Relaxed structures from a DFT study of an As dangling bond (backed by two Ga) near the interface of Al2O3 on As-terminated GaAs(001)

They can include metastable forms and reference structures, such as a clean host or a free molecule. Learned potentials proposed many of the starting structures, and made any amorphous part.

A reaction's end (Al56As56Ga48H5O78, net moment 1 μB), relaxed in r2SCAN:
243
Lattice="11.3358 0 0 0 11.3358 0 -0.0883 -0.3394 31.3893" pbc="T T T"
As 9.58 3.43 0.191
As 3.636 3.54 0.274
As 1.153 6.557 0.313
As 7.517 7.286 0.341
As 0.865 0.396 0.401
H 0.083 5.499 0.523
As 10.311 10.017 0.558
As 4.845 10.137 0.738
As 6.551 0.577 0.938
Ga 8.538 5.286 1.476
Ga 11.171 2.487 1.712
Ga 2.708 5.263 1.727
Ga 5.366 2.67 1.77
Ga 0.029 8.058 1.85
Ga 5.878 8.158 1.897
Ga 2.75 10.999 1.906
Ga 8.564 10.921 2.096
As 7.054 3.942 3.057
As 4.231 6.718 3.096
As 1.327 3.836 3.2
As 9.832 6.669 3.167
As 4.12 1.144 3.306
As 9.924 1.119 3.347
As 1.432 9.472 3.286
As 7.131 9.515 3.471
Ga 5.635 5.297 4.545
Ga 8.4 2.538 4.623
Ga 11.261 5.271 4.6
Ga 2.712 2.508 4.722
Ga 2.852 8.044 4.655
Ga -0.007 10.937 4.684
Ga 5.597 11.008 4.691
Ga 8.528 8.023 4.754
As 4.224 3.907 6.045
As 1.383 6.653 6.048
As 1.371 1.021 6.119
As 7.046 1.074 6.07
As 9.85 3.89 6.069
As 7.02 6.648 6.086
As 4.207 9.527 6.071
As 9.925 9.51 6.101
Ga 11.265 2.444 7.487
Ga 5.62 2.471 7.478
Ga 2.799 5.272 7.493
Ga 8.444 5.264 7.515
Ga -0.002 8.088 7.492
Ga 5.626 8.109 7.483
Ga 2.799 10.933 7.516
Ga 8.47 10.946 7.479
As 4.231 1.03 8.902
As 9.882 1.018 8.917
As 1.377 3.839 8.902
As 7.04 3.843 8.926
As 4.208 6.697 8.909
As 9.883 6.689 8.899
As 1.389 9.5 8.923
As 7.05 9.516 8.898
Ga 2.81 2.429 10.329
Ga 8.47 2.432 10.336
Ga 5.624 5.272 10.317
Ga 11.293 5.264 10.308
Ga 2.784 8.082 10.347
Ga 8.45 8.081 10.326
Ga 5.641 10.939 10.323
Ga 11.305 10.919 10.33
As 1.418 0.984 11.737
As 7.073 1.006 11.746
As 4.211 3.883 11.745
As 9.867 3.886 11.742
As 4.211 9.505 11.729
As 9.868 9.489 11.73
As 1.372 6.641 11.759
As 7.049 6.638 11.764
Ga 0.006 2.468 13.068
Ga 5.684 2.49 13.113
Ga 5.581 8.041 13.124
Ga 11.237 8.027 13.14
Ga 2.786 5.25 13.227
Ga 2.828 10.899 13.2
Ga 8.479 10.903 13.168
Ga 8.45 5.244 13.258
As 4.319 1.061 14.497
As 9.956 1.055 14.454
As 1.336 9.408 14.53
As 6.995 9.433 14.516
As 1.388 3.775 14.593
As 7.058 3.782 14.688
As 4.193 6.705 14.656
As 9.891 6.652 14.683
Ga 0.075 11.02 15.85
Ga 5.716 10.967 15.918
Ga 8.598 2.33 16.044
Ga 2.882 2.369 15.993
Ga 8.398 8.101 16.022
Ga 5.491 5.145 16.058
Ga 11.27 5.092 16.074
Ga 2.645 8.014 16.095
As 9.458 10.086 17.116
As 3.692 10.117 17.151
As 7.585 0.413 17.421
As 1.835 0.547 17.378
As 10.082 3.538 17.524
As 4.017 3.89 17.507
As 7.007 6.639 17.499
As 1.348 6.459 17.574
H 0.262 7.502 17.772
H 7.127 3.02 18.13
H 6.419 3.278 18.167
Al 8.696 5.214 18.587
Al 10.044 9.914 19.438
Al 4.284 10.323 19.479
O 9.759 6.153 19.637
Al 6.408 7.437 19.706
O 10.902 8.405 19.925
O 5.368 0.381 20.016
O 5.126 8.805 20.021
O 2.74 2.036 20.237
O 8.198 4.407 20.184
O 2.3 7.641 20.192
O 8.457 10.188 20.165
O 2.628 10.406 20.175
Al 7.288 0.159 20.301
O 0.102 10.713 20.334
Al 1.511 0.627 20.4
O 5.138 6.317 20.432
Al 1.235 9.154 20.356
O 8.239 1.657 20.548
Al 4.459 1.862 20.542
O 5.494 3.315 20.453
Al 1.551 5.978 20.453
O 0.275 1.998 20.604
O 0.354 4.654 20.564
O 2.851 4.736 20.693
Al 3.978 7.634 20.699
Al 7.252 3.135 20.837
O 7.765 7.795 20.758
Al 1.549 3.332 20.89
Al 9.912 4.795 20.895
Al 9.607 7.458 20.868
Al 4.577 4.763 21.114
Al 9.995 1.703 21.273
Al 7.888 9.259 21.873
O 9.709 3.306 22.063
O 9.73 6.103 22.117
O 9.624 8.909 22.142
O 1.082 9.116 22.13
O 7.198 10.944 22.115
O 1.809 0.644 22.258
O 4.427 1.732 22.316
O 1.365 6.405 22.314
O 10.137 0.401 22.446
O 3.796 7.757 22.432
Al 10.939 10.13 22.377
O 7.024 2.975 22.613
O 1.52 3.484 22.822
O 4.822 4.589 22.836
Al 2.075 7.92 22.938
O 4.202 10.286 22.935
Al 3.439 0.42 22.997
O 6.7 8.54 23.166
Al 4.958 8.836 23.267
Al 5.452 2.652 23.433
Al 8.593 3.11 23.426
Al 1.394 1.844 23.511
Al 1.337 5.136 23.539
Al 7.51 0.261 23.743
Al 9.539 6.002 23.831
O 8.656 1.574 24.202
O 11.189 10.327 24.168
O 6.018 0.985 24.358
O 8.533 4.569 24.371
Al 10.054 0.419 24.488
O 2.774 1.178 24.471
O -0.002 1.769 24.51
O 11.136 5.47 24.514
O 2.731 5.662 24.531
O 8.758 7.428 24.456
O 8.649 10.441 24.547
Al 4.591 5.103 24.572
O 2.059 8.489 24.613
Al 6.746 7.695 24.827
O 4.959 3.368 24.936
O 4.934 8.264 24.937
O 6.304 5.963 25.031
Al 9.121 8.923 25.343
Al 0.785 9.516 25.36
Al 7.54 4.943 25.85
Al 3.474 9.03 25.78
O 4.257 10.621 25.93
Al 5.611 0.401 25.986
Al 2.861 0.567 26.154
Al 0 2.012 26.268
Al 10.845 5.119 26.291
Al 2.679 6.069 26.326
O 7.583 8.539 26.276
O 10.736 8.78 26.281
O 1.924 10.351 26.345
O 4.102 5.075 26.448
O 10.322 0.555 26.47
O 9.062 5.659 26.639
Al 4.728 3.433 26.714
O 10.641 3.493 26.69
O 4.454 1.548 26.82
O 1.688 1.859 26.81
O 6.986 0.089 26.919
O 3.131 7.708 26.94
O 6.566 3.886 26.959
O 1.075 5.665 26.951
Al 7.732 8.404 28.004
Al 11.126 8.743 28.095
Al 10.322 0.404 28.246
O 3.776 3.191 28.401
Al 8.885 5.632 28.42
Al 1.659 2.375 28.547
O 7.464 6.735 28.514
Al 6.934 0.167 28.635
O 9.423 8.649 28.615
O 0.195 10.413 28.645
Al 4.431 1.432 28.731
Al 6.814 3.593 28.733
O 1.022 7.651 28.683
Al 2.951 7.728 28.739
O 11.143 1.878 28.758
O 8.489 4.006 28.918
O 10.543 5.473 28.915
Al 1.023 5.76 28.891
O 5.13 -0.214 28.99
O 6.23 1.952 28.982
O 8.803 0.066 29.093
O 2.639 0.932 29.068
O 2.892 5.924 29.061
O 1.092 3.918 29.197
O 7.123 9.559 29.223
O 4.851 7.81 29.267
Al 10.557 3.593 29.381
O 5.654 4.881 29.388
O 2.938 9.453 29.36
Al 3.89 4.514 29.621
Al 1.749 10.776 29.558
Al 6.114 6.581 29.737
Al 4.754 9.565 29.726
Al 8.82 9.788 29.934
H 6.848 0.401 30.87

A reaction's end (Al56As56Ga48H5O78, net moment 1 μB), relaxed in r2SCAN:
243
Lattice="11.3358 0 0 0 11.3358 0 -0.0883 -0.3394 31.3893" pbc="T T T"
As 9.575 3.435 0.191
As 3.632 3.543 0.275
As 1.151 6.56 0.311
As 7.516 7.295 0.342
As 0.861 0.402 0.399
H 0.08 5.503 0.526
As 10.309 10.023 0.56
As 4.844 10.144 0.738
As 6.551 0.584 0.935
Ga 8.539 5.295 1.474
Ga 11.169 2.496 1.712
Ga 2.706 5.271 1.727
Ga 5.364 2.676 1.768
Ga 0.028 8.066 1.846
Ga 5.876 8.168 1.899
Ga 2.748 11.007 1.902
Ga 8.562 10.929 2.097
As 7.052 3.951 3.052
As 4.229 6.727 3.095
As 1.325 3.845 3.2
As 9.832 6.678 3.163
As 9.923 1.128 3.347
As 4.117 1.152 3.302
As 1.432 9.48 3.281
As 7.13 9.525 3.473
Ga 5.635 5.307 4.542
Ga 8.398 2.55 4.62
Ga 11.26 5.282 4.598
Ga 2.711 2.518 4.718
Ga 2.85 8.056 4.653
Ga -0.005 10.945 4.68
Ga 5.593 11.021 4.689
Ga 8.53 8.031 4.751
As 4.222 3.918 6.04
As 1.38 6.666 6.044
As 1.37 1.031 6.116
As 7.039 1.091 6.066
As 9.845 3.904 6.066
As 7.02 6.658 6.082
As 4.203 9.541 6.069
As 9.929 9.517 6.096
Ga 5.615 2.49 7.481
Ga 11.262 2.456 7.479
Ga 2.798 5.286 7.484
Ga 8.442 5.278 7.516
Ga -0.001 8.098 7.498
Ga 5.627 8.124 7.474
Ga 2.797 10.947 7.518
Ga 8.47 10.959 7.459
As 4.227 1.046 8.906
As 9.872 1.029 8.9
As 1.375 3.853 8.888
As 7.032 3.865 8.93
As 4.205 6.715 8.895
As 9.881 6.7 8.905
As 1.387 9.516 8.927
As 7.057 9.534 8.88
Ga 8.463 2.438 10.324
Ga 2.797 2.451 10.326
Ga 5.617 5.306 10.319
Ga 11.294 5.265 10.309
Ga 2.794 8.098 10.344
Ga 8.447 8.105 10.32
Ga 11.288 10.937 10.321
Ga 5.659 10.958 10.308
As 1.386 1.01 11.724
As 4.205 3.906 11.734
As 9.863 3.874 11.732
As 1.373 6.655 11.745
As 4.245 9.521 11.709
As 9.855 9.514 11.734
As 7.076 1.02 11.75
As 7.037 6.686 11.765
Ga -0.035 2.454 13.106
Ga 5.679 2.514 13.102
Ga 11.237 8.047 13.124
Ga 2.843 10.929 13.121
Ga 2.783 5.271 13.22
Ga 8.442 5.257 13.205
Ga 5.605 8.102 13.172
Ga 8.476 10.922 13.195
As 4.26 1.103 14.448
As 1.408 9.419 14.447
As 9.928 1.036 14.541
As 1.36 3.801 14.577
As 9.875 6.646 14.627
As 6.997 9.518 14.609
As 7.064 3.82 14.653
As 4.202 6.724 14.651
Ga 0.186 10.997 15.813
Ga 5.617 11.076 15.929
Ga 2.844 2.404 15.967
Ga 5.515 5.17 16.034
Ga 8.423 8.081 16.018
Ga 8.555 2.392 16.074
Ga 11.251 5.128 16.056
Ga 2.641 8.031 16.079
As 9.931 9.685 17.079
As 3.672 10.13 17.16
As 1.853 0.575 17.382
As 7.173 0.843 17.499
As 10.089 3.562 17.516
As 3.904 4.033 17.45
As 7.011 6.646 17.497
As 1.282 6.534 17.564
H 0.198 7.604 17.669
H 6.205 1.977 17.824
H 4.907 3.005 17.951
Al 8.689 5.211 18.579
Al 10.074 9.873 19.441
Al 4.276 10.303 19.49
O 9.734 6.15 19.644
Al 6.408 7.428 19.708
O 10.925 8.369 19.996
O 5.121 8.784 20.023
O 5.35 0.342 20.061
O 8.462 10.188 20.078
O 2.745 2.032 20.232
O 8.183 4.38 20.156
O 2.312 7.631 20.206
O 2.623 10.397 20.18
Al 7.293 0.145 20.282
O 0.105 10.697 20.346
Al 1.511 0.619 20.401
O 5.491 3.293 20.434
O 5.15 6.298 20.44
Al 1.247 9.14 20.38
Al 1.539 5.981 20.455
O 8.246 1.64 20.554
Al 4.459 1.836 20.557
O 0.276 1.991 20.6
O 0.347 4.65 20.559
O 2.845 4.736 20.693
Al 3.985 7.609 20.714
Al 7.25 3.113 20.831
O 7.76 7.795 20.765
Al 1.547 3.329 20.884
Al 9.901 4.784 20.886
Al 9.604 7.446 20.888
Al 4.575 4.744 21.111
Al 9.997 1.692 21.271
Al 7.876 9.239 21.887
O 9.702 3.299 22.054
O 9.716 6.085 22.122
O 9.61 8.915 22.146
O 7.221 10.925 22.098
O 1.094 9.116 22.154
O 1.81 0.641 22.257
O 4.419 1.727 22.327
O 1.355 6.4 22.319
O 10.144 0.397 22.449
O 3.799 7.739 22.447
Al 10.941 10.124 22.38
O 7.02 2.964 22.606
O 1.516 3.478 22.818
O 4.818 4.568 22.834
O 4.196 10.276 22.941
Al 3.435 0.411 23.004
Al 2.076 7.907 22.952
O 6.693 8.533 23.176
Al 4.952 8.827 23.279
Al 5.452 2.645 23.435
Al 8.589 3.102 23.419
Al 1.39 1.84 23.51
Al 1.331 5.128 23.539
Al 7.512 0.25 23.733
Al 9.534 5.989 23.838
O 8.654 1.566 24.195
O 11.185 10.319 24.174
O 6.019 0.971 24.35
O 8.527 4.556 24.371
Al 10.053 0.413 24.488
O 2.767 1.171 24.475
O -0.005 1.767 24.51
O 11.131 5.459 24.517
O 2.729 5.656 24.528
O 8.757 7.421 24.456
O 8.646 10.434 24.546
Al 4.589 5.093 24.57
O 2.058 8.476 24.627
Al 6.742 7.688 24.837
O 4.969 3.361 24.94
O 4.933 8.259 24.95
O 6.302 5.955 25.029
Al 9.121 8.917 25.342
Al 0.783 9.509 25.365
Al 7.536 4.934 25.85
Al 3.471 9.027 25.791
O 4.255 10.618 25.93
Al 5.61 0.396 25.983
Al 2.859 0.562 26.158
Al -0.004 2.008 26.268
Al 10.844 5.114 26.298
Al 2.678 6.066 26.325
O 7.584 8.533 26.278
O 10.733 8.774 26.286
O 1.924 10.345 26.35
O 4.099 5.069 26.443
O 10.319 0.551 26.47
O 9.057 5.652 26.636
Al 4.729 3.429 26.717
O 10.639 3.488 26.699
O 4.452 1.543 26.818
O 1.683 1.853 26.814
O 6.984 0.086 26.918
O 3.132 7.702 26.947
O 6.564 3.884 26.965
O 1.075 5.661 26.951
Al 7.731 8.402 28.006
Al 11.123 8.738 28.1
Al 10.318 0.397 28.247
O 3.788 3.19 28.402
Al 8.881 5.631 28.417
O 7.462 6.733 28.515
Al 6.931 0.165 28.634
Al 1.643 2.365 28.553
O 9.42 8.646 28.62
O 0.193 10.41 28.646
Al 4.43 1.431 28.73
Al 6.813 3.59 28.738
O 1.021 7.647 28.685
Al 2.949 7.724 28.745
O 11.136 1.871 28.763
O 8.49 4.004 28.917
O 10.541 5.473 28.907
Al 1.022 5.756 28.891
O 5.127 -0.216 28.988
O 6.232 1.948 28.983
O 8.798 0.062 29.094
O 2.636 0.931 29.07
O 2.89 5.919 29.063
O 1.086 3.913 29.196
O 7.118 9.557 29.224
O 4.848 7.807 29.272
Al 10.549 3.591 29.377
O 5.656 4.881 29.395
O 2.936 9.45 29.362
Al 3.892 4.511 29.622
Al 1.747 10.773 29.56
Al 6.114 6.582 29.741
Al 4.753 9.564 29.727
Al 8.814 9.786 29.938
H 6.847 0.406 30.868

A reaction's end (Al56As56Ga48H5O78, net moment 1 μB), relaxed in r2SCAN:
243
Lattice="11.3358 0 0 0 11.3358 0 -0.0883 -0.3394 31.3893" pbc="T T T"
As 9.626 3.475 0.052
As 3.633 3.536 0.274
As 1.121 6.54 0.272
As 7.536 7.312 0.317
As 0.869 0.408 0.38
H 0.054 5.484 0.511
As 10.322 10.03 0.56
As 4.852 10.161 0.74
As 6.561 0.596 0.922
Ga 8.575 5.289 1.406
Ga 11.16 2.53 1.632
Ga 2.702 5.282 1.697
Ga 5.376 2.686 1.761
Ga 0.034 8.077 1.818
Ga 5.892 8.187 1.882
Ga 2.751 11.028 1.892
Ga 8.572 10.95 2.084
As 7.068 3.983 3.011
As 9.835 6.69 3.129
As 4.23 6.752 3.055
As 1.312 3.863 3.16
As 4.119 1.176 3.291
As 9.932 1.173 3.3
As 1.435 9.496 3.258
As 7.138 9.548 3.456
Ga 5.643 5.341 4.504
Ga 8.406 2.584 4.585
Ga 11.266 5.307 4.568
Ga 2.862 8.085 4.626
Ga -0.004 10.984 4.642
Ga 2.706 2.557 4.69
Ga 8.542 8.056 4.724
Ga 5.6 11.049 4.67
As 7.045 1.131 6.034
As 9.846 3.94 6.038
As 4.217 3.967 6.005
As 1.387 6.698 6.008
As 4.206 9.576 6.045
As 1.364 1.072 6.087
As 7.018 6.697 6.053
As 9.928 9.562 6.063
Ga 5.613 2.539 7.435
Ga 0.008 8.141 7.448
Ga 8.471 11.006 7.439
Ga 11.257 2.497 7.458
Ga 2.799 5.335 7.466
Ga 8.443 5.319 7.484
Ga 5.633 8.17 7.455
Ga 2.797 10.993 7.484
As 4.224 1.105 8.861
As 9.863 1.081 8.889
As 1.364 3.907 8.867
As 7.023 3.911 8.889
As 4.205 6.773 8.881
As 9.885 6.755 8.855
As 1.383 9.56 8.883
As 7.052 9.59 8.864
Ga 2.796 2.504 10.289
Ga 8.436 2.497 10.306
Ga 11.274 5.327 10.28
Ga 5.626 5.358 10.288
Ga 2.793 8.174 10.321
Ga 8.47 8.162 10.281
Ga 5.65 11.037 10.283
Ga 11.286 10.968 10.284
As 1.386 1.048 11.669
As 4.212 3.956 11.697
As 9.814 3.959 11.706
As 1.363 6.725 11.706
As 7.066 6.741 11.717
As 4.22 9.631 11.688
As 9.848 9.575 11.718
As 7.06 1.084 11.75
Ga 11.24 2.464 12.987
Ga 5.663 2.583 13.111
Ga 11.238 8.107 13.098
Ga 5.664 8.224 13.055
Ga 2.785 5.336 13.151
Ga 8.411 5.331 13.246
Ga 2.83 11.038 13.153
Ga 8.47 10.988 13.199
As 1.321 3.805 14.41
As 1.348 9.527 14.444
As 9.921 1.124 14.511
As 4.251 1.221 14.52
As 4.269 6.84 14.488
As 9.866 6.759 14.647
As 6.989 9.566 14.591
As 7.003 3.891 14.709
Ga 11.184 5.068 15.881
Ga 2.811 8.228 15.894
Ga 0.083 11.039 15.868
Ga 5.682 -0.159 15.956
Ga 2.741 2.544 15.977
Ga 5.446 5.334 16.028
Ga 8.511 2.418 16.112
Ga 8.46 8.232 16.085
As 1.849 6.147 16.966
As 9.584 10.117 17.144
As 3.687 10.227 17.153
As 1.815 0.634 17.388
As 3.601 4.438 17.425
As 7.264 0.812 17.544
As 10.134 3.595 17.483
As 7.043 6.678 17.507
H 4.951 1.82 18.231
H 4.217 2.005 18.318
H 1.363 6.4 18.376
Al 8.709 5.2 18.587
Al 10.048 9.841 19.433
Al 4.254 10.244 19.505
O 9.748 6.106 19.687
Al 6.406 7.382 19.73
O 10.912 8.326 19.947
O 5.072 8.711 20.012
O 5.338 0.243 20.119
O 8.204 4.325 20.149
O 8.432 10.113 20.14
O 2.245 7.478 20.231
O 2.583 10.304 20.177
Al 7.283 0.108 20.28
O 2.728 1.977 20.274
Al 1.485 0.564 20.421
O 5.494 3.245 20.418
Al 1.205 9.064 20.393
O 0.072 10.647 20.415
Al 4.462 1.778 20.526
O 5.144 6.241 20.458
O 8.272 1.585 20.571
O 0.264 1.954 20.613
O 0.367 4.622 20.618
Al 3.952 7.531 20.707
Al 7.257 3.052 20.802
O 2.855 4.673 20.814
Al 1.559 5.899 20.789
O 7.757 7.733 20.798
Al 1.543 3.257 20.943
Al 9.899 4.748 20.922
Al 9.606 7.412 20.916
Al 4.606 4.682 21.136
Al 9.993 1.652 21.295
Al 7.89 9.226 21.87
O 9.708 3.263 22.073
O 7.223 10.905 22.123
O 9.752 6.047 22.17
O 9.627 8.886 22.155
O 1.078 9.043 22.169
O 1.782 0.605 22.288
O 4.416 1.692 22.317
O 3.777 7.705 22.442
Al 10.95 10.112 22.396
O 10.159 0.392 22.505
O 1.336 6.359 22.508
O 7.02 2.902 22.585
O 1.491 3.434 22.888
O 4.859 4.519 22.854
Al 3.426 0.389 23.009
Al 2.085 7.902 23.022
O 4.15 10.231 22.957
O 6.694 8.51 23.168
Al 4.952 8.799 23.267
Al 5.452 2.605 23.43
Al 8.574 3.056 23.417
Al 1.36 1.788 23.573
Al 7.522 0.218 23.75
Al 1.321 5.049 23.701
Al 9.547 5.928 23.895
O 8.647 1.542 24.233
O 11.219 10.321 24.197
O 6.019 0.93 24.36
O 8.503 4.505 24.368
Al 10.058 0.403 24.536
O 2.765 1.129 24.493
O 8.763 7.384 24.459
O -0.02 1.792 24.612
Al 4.613 5.049 24.588
O 11.111 5.362 24.645
O 2.771 5.599 24.586
O 8.667 10.407 24.564
O 2.071 8.471 24.678
Al 6.751 7.656 24.821
O 4.963 3.31 24.945
O 4.938 8.228 24.939
O 6.296 5.924 25.023
Al 9.127 8.881 25.342
Al 0.792 9.509 25.407
Al 7.512 4.884 25.838
Al 3.501 8.994 25.808
Al 5.624 0.361 25.995
O 4.264 10.587 25.953
Al 2.869 0.541 26.182
O 7.58 8.512 26.266
O 10.738 8.739 26.295
Al -0.007 1.981 26.392
Al 2.743 6.026 26.377
O 1.923 10.344 26.399
O 10.313 0.51 26.506
O 4.16 5.031 26.485
Al 10.833 5.115 26.476
O 9.003 5.617 26.61
Al 4.741 3.377 26.721
O 4.471 1.51 26.837
O 1.72 1.867 26.819
O 7.001 0.056 26.93
O 10.627 3.463 26.962
O 6.567 3.824 26.96
O 1.146 5.609 26.962
O 3.18 7.675 26.969
Al 7.717 8.396 27.993
Al 11.123 8.678 28.113
Al 10.337 0.313 28.277
O 3.766 3.147 28.423
Al 8.845 5.653 28.389
O 7.429 6.73 28.495
Al 6.951 0.131 28.646
Al 1.738 2.359 28.566
O 9.412 8.597 28.623
Al 4.453 1.392 28.746
O 11.212 1.77 28.728
Al 6.825 3.565 28.734
O 10.56 5.51 28.675
O 1.051 7.617 28.683
O 0.201 10.336 28.666
Al 2.97 7.704 28.763
O 8.495 4.015 28.875
Al 1.056 5.736 28.902
O 5.149 -0.244 28.993
O 6.245 1.925 28.992
O 8.81 0.01 29.116
O 2.67 0.886 29.071
Al 10.552 3.534 29.073
O 1.075 3.893 29.146
O 2.92 5.894 29.075
O 7.113 9.53 29.227
O 4.85 7.786 29.293
O 5.673 4.853 29.395
O 2.95 9.426 29.377
Al 3.914 4.486 29.632
Al 1.757 10.742 29.559
Al 6.113 6.564 29.744
Al 4.766 9.544 29.74
Al 8.805 9.724 29.962
H 6.85 0.423 30.855

A reaction's end (Al56As56Ga48H5O78, net moment 1 μB), relaxed in r2SCAN:
243
Lattice="11.3358 0 0 0 11.3358 0 -0.0883 -0.3394 31.3893" pbc="T T T"
As 9.625 3.468 0.046
As 3.627 3.527 0.277
As 1.115 6.53 0.274
As 7.532 7.304 0.325
As 0.871 0.409 0.383
H 0.049 5.475 0.521
As 10.328 10.029 0.565
As 4.854 10.157 0.741
As 6.562 0.592 0.922
Ga 8.573 5.279 1.397
Ga 11.161 2.526 1.623
Ga 2.701 5.277 1.694
Ga 5.375 2.68 1.754
Ga 0.036 8.07 1.814
Ga 5.891 8.182 1.882
Ga 2.754 11.025 1.885
Ga 8.573 10.946 2.082
As 7.068 3.977 3
As 4.23 6.746 3.048
As 9.835 6.683 3.118
As 1.312 3.857 3.154
As 1.438 9.49 3.247
As 4.12 1.172 3.282
As 9.934 1.17 3.293
As 7.14 9.544 3.452
Ga 5.645 5.334 4.489
Ga 8.406 2.58 4.569
Ga 11.266 5.302 4.554
Ga 2.863 8.078 4.612
Ga 0 10.977 4.625
Ga 2.707 2.55 4.678
Ga 8.545 8.047 4.711
Ga 5.6 11.046 4.656
As 7.045 1.129 6.014
As 9.846 3.935 6.02
As 4.221 3.959 5.988
As 1.388 6.691 5.99
As 7.021 6.689 6.036
As 4.207 9.57 6.026
As 9.936 9.552 6.044
As 1.367 1.062 6.07
Ga 5.617 2.534 7.418
Ga 11.259 2.49 7.431
Ga 2.803 5.328 7.44
Ga 0.015 8.131 7.431
Ga 5.635 8.164 7.428
Ga 8.475 11 7.402
Ga 8.446 5.312 7.465
Ga 2.8 10.983 7.465
As 4.228 1.096 8.838
As 1.368 3.897 8.833
As 9.892 6.743 8.834
As 4.209 6.765 8.85
As 7.059 9.588 8.825
As 9.863 1.072 8.852
As 7.028 3.906 8.871
As 1.391 9.549 8.865
Ga 8.473 8.162 10.238
Ga 5.663 11.028 10.247
Ga 11.284 10.963 10.245
Ga 2.797 2.497 10.255
Ga 8.445 2.484 10.273
Ga 11.284 5.31 10.253
Ga 5.628 5.359 10.26
Ga 2.804 8.158 10.298
As 1.38 1.04 11.625
As 7.066 1.077 11.719
As 9.83 3.932 11.678
As 4.21 3.952 11.655
As 1.37 6.706 11.677
As 7.073 6.752 11.674
As 4.249 9.613 11.653
As 9.852 9.566 11.679
Ga 11.26 2.449 12.979
Ga 5.681 8.212 13.048
Ga 5.664 2.583 13.062
Ga 2.789 5.316 13.126
Ga 11.243 8.1 13.054
Ga 2.836 11.022 13.072
Ga 8.423 5.331 13.17
Ga 8.476 10.972 13.156
As 4.22 1.216 14.425
As 1.336 3.788 14.404
As 1.388 9.497 14.369
As 9.907 1.1 14.491
As 4.276 6.82 14.457
As 7.006 3.933 14.621
As 9.882 6.725 14.59
As 7.006 9.584 14.587
Ga 0.185 11.081 15.764
Ga 5.604 -0.152 15.869
Ga 11.205 5.06 15.875
Ga 2.84 8.215 15.872
Ga 2.771 2.51 15.959
Ga 8.495 2.478 15.999
Ga 5.456 5.329 16.003
Ga 8.422 8.139 16.024
As 1.896 6.107 16.961
As 10.002 9.698 17.05
As 3.695 10.176 17.134
As 1.844 0.612 17.345
As 7.106 1.011 17.411
As 10.095 3.608 17.445
As 3.658 4.371 17.409
As 7.02 6.691 17.521
H 6.101 2.128 17.708
H 1.434 6.369 18.379
Al 8.683 5.205 18.591
H 4.01 0.869 18.973
Al 10.129 9.878 19.427
Al 4.336 10.482 19.493
O 9.694 6.14 19.692
Al 6.386 7.485 19.747
O 10.952 8.355 19.984
O 5.065 8.792 19.988
O 8.541 10.206 20.012
O 8.194 4.302 20.139
O 2.245 7.544 20.231
O 2.637 10.39 20.213
O 5.64 0.192 20.304
Al 4.438 1.706 20.392
O 2.666 2.099 20.379
O 5.461 3.24 20.372
Al 1.265 9.143 20.411
O 0.124 10.692 20.392
Al 7.396 0.046 20.53
Al 1.506 0.645 20.47
O 5.137 6.297 20.452
O 8.278 1.591 20.615
O 0.232 2.003 20.634
O 0.331 4.693 20.636
Al 3.955 7.615 20.691
Al 7.213 3.036 20.789
O 2.823 4.761 20.806
Al 1.535 5.975 20.79
O 7.75 7.812 20.832
Al 9.861 4.776 20.94
Al 9.617 7.456 20.909
Al 1.505 3.332 20.973
Al 4.579 4.699 21.088
Al 9.989 1.684 21.33
O 9.694 3.297 22.104
Al 7.899 9.096 22.106
O 9.707 6.082 22.176
O 9.656 8.887 22.192
O 1.105 9.102 22.184
O 1.754 0.619 22.329
O 4.42 1.649 22.261
O 7.381 10.8 22.263
O 3.768 7.725 22.442
Al 10.969 10.139 22.421
O 10.172 0.41 22.527
O 1.301 6.413 22.518
O 6.998 2.9 22.58
O 4.828 4.507 22.82
O 1.468 3.479 22.91
Al 3.418 0.398 23.004
Al 2.08 7.936 23.033
O 4.118 10.227 23.078
O 6.652 8.449 23.263
Al 4.913 8.783 23.327
Al 5.405 2.613 23.372
Al 8.544 3.06 23.424
Al 1.373 1.828 23.593
Al 1.297 5.093 23.702
Al 7.546 0.211 23.861
Al 9.524 5.938 23.902
O 11.229 10.335 24.22
O 8.659 1.554 24.264
O 6.017 0.91 24.374
O 8.48 4.511 24.374
O 2.785 1.161 24.502
O 8.753 7.394 24.487
Al 10.084 0.416 24.56
O -0.006 1.809 24.636
Al 4.586 5.034 24.565
O 2.76 5.619 24.578
O 8.694 10.402 24.648
O 11.089 5.384 24.656
O 2.049 8.459 24.704
O 4.954 3.302 24.919
Al 6.691 7.638 24.914
O 6.268 5.906 25.046
O 4.898 8.211 24.999
Al 9.116 8.864 25.404
Al 0.779 9.505 25.427
Al 7.495 4.869 25.845
Al 3.464 9.011 25.846
Al 5.612 0.361 26.008
O 4.257 10.587 26.003
Al 2.868 0.547 26.182
O 7.558 8.496 26.316
O 10.733 8.733 26.327
Al 0.002 1.991 26.413
Al 2.731 6.035 26.371
O 1.921 10.343 26.406
O 10.326 0.519 26.521
O 4.13 5.013 26.475
Al 10.82 5.124 26.484
O 8.982 5.61 26.621
Al 4.729 3.37 26.702
O 4.47 1.519 26.845
O 1.727 1.87 26.833
O 6.998 0.06 26.935
O 10.625 3.471 26.98
O 6.548 3.811 26.964
O 1.136 5.617 26.967
O 3.158 7.674 26.993
Al 7.707 8.386 28.041
Al 11.117 8.674 28.141
Al 10.343 0.316 28.288
O 3.746 3.141 28.433
Al 8.834 5.64 28.4
O 7.423 6.719 28.521
Al 1.759 2.368 28.576
O 9.405 8.598 28.648
Al 6.948 0.135 28.652
O 11.222 1.771 28.736
Al 6.811 3.56 28.737
O 10.551 5.511 28.679
O 1.043 7.614 28.71
O 0.2 10.335 28.68
Al 4.45 1.388 28.751
Al 2.964 7.699 28.782
O 8.481 4.005 28.88
Al 1.05 5.735 28.907
O 5.147 -0.248 28.994
O 6.238 1.921 29.004
O 8.811 0.016 29.12
O 2.672 0.882 29.083
Al 10.558 3.53 29.068
O 2.915 5.892 29.093
O 1.075 3.897 29.153
O 4.85 7.782 29.303
O 7.11 9.537 29.256
O 5.66 4.845 29.402
O 2.949 9.423 29.389
Al 3.902 4.479 29.637
Al 1.759 10.742 29.565
Al 4.767 9.542 29.743
Al 6.101 6.551 29.762
Al 8.806 9.74 29.977
H 6.852 0.42 30.856
